Relaxed crystal structures

CaTiF6 (R-3), relaxed in r2SCAN:
{"group": "R-3", "cell": {"a": 5.691, "c": 14.291}, "sites": [["Ti", "3a", 0, 0, 0], ["Ca", "3b", 0, 0, 0.5], ["F", "18f", 0.0868, 0.301, 0.0756]]}

SrCaTi2O6 (R3), relaxed in r2SCAN:
{"group": "R3", "cell": {"a": 5.482, "c": 13.451}, "sites": [["Ca", "3a", 0, 0, 0.272], ["Sr", "3a", 0, 0, 0.7629], ["Ti", "3a", 0, 0, 0.0138], ["Ti", "3a", 0, 0, 0.5144], ["O", "9b", 0.1267, 0.3364, 0.0858], ["O", "9b", 0.6677, 0.8953, 0.5874]]}

BaCaTi2O6 (R3), relaxed in r2SCAN:
{"group": "R3", "cell": {"a": 5.557, "c": 13.779}, "sites": [["Ca", "3a", 0, 0, 0.272], ["Ba", "3a", 0, 0, 0.7557], ["Ti", "3a", 0, 0, 0.0096], ["Ti", "3a", 0, 0, 0.511], ["O", "9b", 0.1488, 0.3363, 0.0774], ["O", "9b", 0.6714, 0.8877, 0.5809]]}

CaPbTi2O6 (R3), relaxed in r2SCAN:
{"group": "R3", "cell": {"a": 5.507, "c": 13.634}, "sites": [["Ca", "3a", 0, 0, 0.274], ["Pb", "3a", 0, 0, 0.7673], ["Ti", "3a", 0, 0, 0.0124], ["Ti", "3a", 0, 0, 0.5132], ["O", "9b", 0.1306, 0.3369, 0.0802], ["O", "9b", 0.665, 0.8944, 0.5806]]}

CaCdTi2O6 (R3), relaxed in r2SCAN:
{"group": "R3", "cell": {"a": 5.388, "c": 13.5}, "sites": [["Ca", "3a", 0, 0, 0.275], ["Cd", "3a", 0, 0, 0.7745], ["Ti", "3a", 0, 0, 0.0137], ["Ti", "3a", 0, 0, 0.5153], ["O", "9b", 0.0809, 0.3362, 0.0826], ["O", "9b", 0.6636, 0.9055, 0.5832]]}
